Relaxed surfaces of Sc3AsS (Pnma)

Miller indices refer to the conventional cell with roughly a = 10.4 Å, b = 3.8 Å, c = 10.1 Å. A slab's termination, or an adsorbate's site, needn't be the most stable one. Unless it was free, the lattice is the bulk crystal's, which may come from another functional.

A (013) slab (12 As, 12 S and 36 Sc atoms), relaxed in RPBE:
60
Lattice="10.2529 0 0 0 15.2559 0 0 0 21.2174" pbc="T T F"
As 1.864 2.099 7.379
As 3.262 9.727 7.379
S 0.009 6.975 7.552
S 5.117 14.603 7.552
Sc 6.32 1.625 7.95
Sc 0.535 4.402 7.856
Sc 9.059 9.252 7.95
Sc 4.591 12.03 7.856
Sc 2.635 7.152 7.957
Sc 2.491 14.78 7.957
Sc 3.776 3.939 8.184
Sc 1.35 11.567 8.184
As 8.26 3.53 8.495
S 5.153 6.171 8.513
Sc 7.931 6.33 8.506
As 7.12 11.158 8.495
S 10.226 13.799 8.513
Sc 7.448 13.958 8.506
Sc 9.792 1.206 8.586
Sc 5.588 8.834 8.586
S 4.919 2.254 10.036
As 1.971 4.933 10.039
S 0.207 9.882 10.036
As 3.156 12.561 10.039
Sc 2.224 2.088 10.247
Sc 2.903 9.716 10.247
Sc 0.496 7.262 10.278
Sc 4.63 14.89 10.278
Sc 6.321 4.421 10.371
Sc 9.058 12.049 10.371
Sc 3.932 6.802 10.846
Sc 1.195 14.43 10.846
Sc 9.757 3.961 10.939
Sc 5.623 11.589 10.939
Sc 7.35 1.507 10.971
Sc 8.029 9.135 10.971
S 10.046 1.341 11.181
As 8.282 6.289 11.178
S 5.334 8.968 11.181
As 7.097 13.917 11.178
Sc 4.665 2.389 12.632
Sc 0.461 10.017 12.632
As 3.133 0.065 12.722
Sc 2.322 4.893 12.711
S 5.1 5.052 12.704
As 1.993 7.693 12.722
Sc 2.805 12.521 12.711
S 0.027 12.68 12.704
Sc 6.477 7.284 13.033
Sc 8.903 14.912 13.033
Sc 1.194 1.97 13.268
Sc 7.618 4.071 13.261
Sc 3.933 9.598 13.268
Sc 7.761 11.699 13.261
Sc 9.718 6.821 13.362
Sc 5.662 14.448 13.362
S 10.244 4.248 13.666
S 5.136 11.876 13.666
As 6.991 1.496 13.838
As 8.388 9.124 13.838

A (013) slab with H added as an adsorbate (12 As, 1 H, 12 S and 36 Sc atoms), relaxed in RPBE with the first 30 atoms held:
61
Lattice="10.2529 0 0 0 15.2559 0 0 0 21.2174" pbc="T T F"
As 1.864 2.099 6.129
As 3.262 9.727 6.129
S 0.009 6.975 6.302
S 5.117 14.603 6.302
Sc 0.535 4.402 6.606
Sc 4.591 12.03 6.606
Sc 6.32 1.625 6.7
Sc 2.635 7.152 6.707
Sc 9.059 9.252 6.7
Sc 2.491 14.78 6.707
Sc 3.776 3.939 6.934
Sc 1.35 11.567 6.934
As 8.26 3.53 7.245
As 7.12 11.158 7.245
Sc 9.792 1.206 7.336
S 5.153 6.171 7.263
Sc 7.931 6.33 7.256
Sc 5.588 8.834 7.336
S 10.226 13.799 7.263
Sc 7.448 13.958 7.256
S 4.919 2.254 8.786
As 1.971 4.933 8.789
S 0.207 9.882 8.786
As 3.156 12.561 8.789
Sc 2.224 2.088 8.997
Sc 0.496 7.262 9.028
Sc 2.903 9.716 8.997
Sc 4.63 14.89 9.028
Sc 6.321 4.421 9.121
Sc 9.058 12.049 9.121
Sc 3.934 6.808 9.616
Sc 1.197 14.43 9.6
Sc 7.35 1.505 9.722
Sc 9.75 3.952 9.701
Sc 8.018 9.137 9.715
Sc 5.623 11.59 9.691
S 10.047 1.335 9.929
As 8.287 6.296 9.891
S 5.332 8.973 9.935
As 7.097 13.921 9.932
Sc 4.662 2.381 11.384
S 5.075 5.041 11.431
Sc 0.463 9.998 11.385
As 3.141 0.051 11.479
Sc 2.309 4.898 11.465
As 1.977 7.686 11.487
Sc 2.802 12.514 11.465
S 0.028 12.667 11.456
Sc 6.516 7.234 11.765
Sc 8.903 14.908 11.787
Sc 1.202 1.948 12.013
Sc 7.611 4.071 12.043
Sc 3.941 9.579 12.02
Sc 7.762 11.703 12.01
Sc 9.647 6.779 12.118
Sc 5.665 14.442 12.119
S 0.005 4.217 12.408
S 5.134 11.866 12.418
As 6.984 1.493 12.594
As 8.398 9.142 12.564
H 7.757 5.983 12.875

A (013) slab with H added as an adsorbate (12 As, 1 H, 12 S and 36 Sc atoms), relaxed in RPBE with the first 30 atoms held:
61
Lattice="10.2529 0 0 0 15.2559 0 0 0 21.2174" pbc="T T F"
As 1.864 2.099 6.129
As 3.262 9.727 6.129
S 0.009 6.975 6.302
S 5.117 14.603 6.302
Sc 0.535 4.402 6.606
Sc 4.591 12.03 6.606
Sc 6.32 1.625 6.7
Sc 2.635 7.152 6.707
Sc 9.059 9.252 6.7
Sc 2.491 14.78 6.707
Sc 3.776 3.939 6.934
Sc 1.35 11.567 6.934
As 8.26 3.53 7.245
As 7.12 11.158 7.245
Sc 9.792 1.206 7.336
S 5.153 6.171 7.263
Sc 7.931 6.33 7.256
Sc 5.588 8.834 7.336
S 10.226 13.799 7.263
Sc 7.448 13.958 7.256
S 4.919 2.254 8.786
As 1.971 4.933 8.789
S 0.207 9.882 8.786
As 3.156 12.561 8.789
Sc 2.224 2.088 8.997
Sc 0.496 7.262 9.028
Sc 2.903 9.716 8.997
Sc 4.63 14.89 9.028
Sc 6.321 4.421 9.121
Sc 9.058 12.049 9.121
Sc 3.939 6.792 9.576
Sc 1.195 14.436 9.599
Sc 7.351 1.51 9.722
Sc 9.753 3.976 9.693
Sc 8.038 9.125 9.736
Sc 5.632 11.591 9.699
S 10.045 1.348 9.93
S 5.334 8.955 9.929
As 7.102 13.926 9.927
As 8.268 6.3 9.956
Sc 4.67 2.396 11.383
S 5.099 5.079 11.445
As 2.007 7.701 11.428
Sc 0.501 10.025 11.377
S 0.036 12.684 11.445
As 3.138 0.072 11.475
Sc 2.324 4.899 11.456
Sc 2.819 12.539 11.476
Sc 8.908 14.914 11.788
Sc 6.428 7.383 11.934
Sc 1.189 1.974 12.021
Sc 7.612 4.094 12.002
Sc 7.771 11.689 12.023
Sc 9.749 6.829 12.1
Sc 4.013 9.548 12.071
Sc 5.674 14.457 12.111
S 10.243 4.252 12.417
S 5.143 11.887 12.411
As 6.998 1.51 12.589
As 8.484 9.142 12.596
H 5.09 8.258 13.116

A (013) slab with OH added as an adsorbate (12 As, 1 H, 1 O, 12 S and 36 Sc atoms), relaxed in RPBE with the first 30 atoms held:
62
Lattice="10.2529 0 0 0 15.2559 0 0 0 21.2174" pbc="T T F"
As 1.864 2.099 6.129
As 3.262 9.727 6.129
S 0.009 6.975 6.302
S 5.117 14.603 6.302
Sc 0.535 4.402 6.606
Sc 4.591 12.03 6.606
Sc 6.32 1.625 6.7
Sc 2.635 7.152 6.707
Sc 9.059 9.252 6.7
Sc 2.491 14.78 6.707
Sc 3.776 3.939 6.934
Sc 1.35 11.567 6.934
As 8.26 3.53 7.245
As 7.12 11.158 7.245
Sc 9.792 1.206 7.336
S 5.153 6.171 7.263
Sc 7.931 6.33 7.256
Sc 5.588 8.834 7.336
S 10.226 13.799 7.263
Sc 7.448 13.958 7.256
S 4.919 2.254 8.786
As 1.971 4.933 8.789
S 0.207 9.882 8.786
As 3.156 12.561 8.789
Sc 2.224 2.088 8.997
Sc 0.496 7.262 9.028
Sc 2.903 9.716 8.997
Sc 4.63 14.89 9.028
Sc 6.321 4.421 9.121
Sc 9.058 12.049 9.121
Sc 3.939 6.793 9.574
Sc 1.197 14.435 9.6
Sc 7.351 1.512 9.724
Sc 9.75 3.978 9.696
Sc 8.038 9.126 9.747
Sc 5.637 11.593 9.698
S 10.046 1.348 9.93
S 5.336 8.959 9.942
As 7.106 13.929 9.927
As 8.267 6.303 9.957
Sc 4.668 2.392 11.383
S 5.094 5.079 11.436
As 1.999 7.691 11.427
Sc 0.512 10.029 11.377
S 0.042 12.69 11.44
As 3.141 0.068 11.476
Sc 2.318 4.895 11.453
Sc 2.824 12.534 11.484
Sc 8.91 14.921 11.791
Sc 1.191 1.973 12.021
Sc 7.611 4.096 12.012
Sc 6.407 7.377 11.976
Sc 7.789 11.709 12.009
Sc 9.731 6.829 12.109
Sc 3.993 9.52 12.089
Sc 5.678 14.455 12.111
S 10.241 4.249 12.418
S 5.157 11.875 12.409
As 6.996 1.511 12.59
As 8.5 9.166 12.606
O 5.158 8.323 13.384
H 5.664 8.746 14.097

A (013) slab with OH added as an adsorbate (12 As, 1 H, 1 O, 12 S and 36 Sc atoms), relaxed in RPBE with the first 30 atoms held:
62
Lattice="10.2529 0 0 0 15.2559 0 0 0 21.2174" pbc="T T F"
As 1.864 2.099 6.129
As 3.262 9.727 6.129
S 0.009 6.975 6.302
S 5.117 14.603 6.302
Sc 0.535 4.402 6.606
Sc 4.591 12.03 6.606
Sc 6.32 1.625 6.7
Sc 2.635 7.152 6.707
Sc 9.059 9.252 6.7
Sc 2.491 14.78 6.707
Sc 3.776 3.939 6.934
Sc 1.35 11.567 6.934
As 8.26 3.53 7.245
As 7.12 11.158 7.245
Sc 9.792 1.206 7.336
S 5.153 6.171 7.263
Sc 7.931 6.33 7.256
Sc 5.588 8.834 7.336
S 10.226 13.799 7.263
Sc 7.448 13.958 7.256
S 4.919 2.254 8.786
As 1.971 4.933 8.789
S 0.207 9.882 8.786
As 3.156 12.561 8.789
Sc 2.224 2.088 8.997
Sc 0.496 7.262 9.028
Sc 2.903 9.716 8.997
Sc 4.63 14.89 9.028
Sc 6.321 4.421 9.121
Sc 9.058 12.049 9.121
Sc 3.931 6.802 9.601
Sc 1.204 14.442 9.604
Sc 7.355 1.505 9.719
Sc 9.755 3.96 9.693
Sc 8.032 9.129 9.724
Sc 5.628 11.586 9.704
S 10.046 1.343 9.929
As 8.28 6.29 9.933
S 5.333 8.963 9.925
As 7.1 13.928 9.905
Sc 4.661 2.376 11.379
Sc 0.471 9.996 11.382
S 0.097 12.658 11.386
As 3.148 0.064 11.492
Sc 2.318 4.882 11.465
S 5.092 5.042 11.452
As 1.981 7.668 11.481
Sc 2.821 12.528 11.458
Sc 6.475 7.278 11.789
Sc 8.894 14.857 11.794
Sc 1.158 1.94 12.033
Sc 7.61 4.094 12.005
Sc 3.918 9.559 12.007
Sc 9.713 6.808 12.122
Sc 7.757 11.657 12.071
Sc 5.724 14.419 12.116
S 10.24 4.238 12.421
S 5.1 11.823 12.414
As 6.974 1.544 12.563
As 8.404 9.115 12.612
O 7.71 13.578 13.146
H 7.762 13.705 14.107
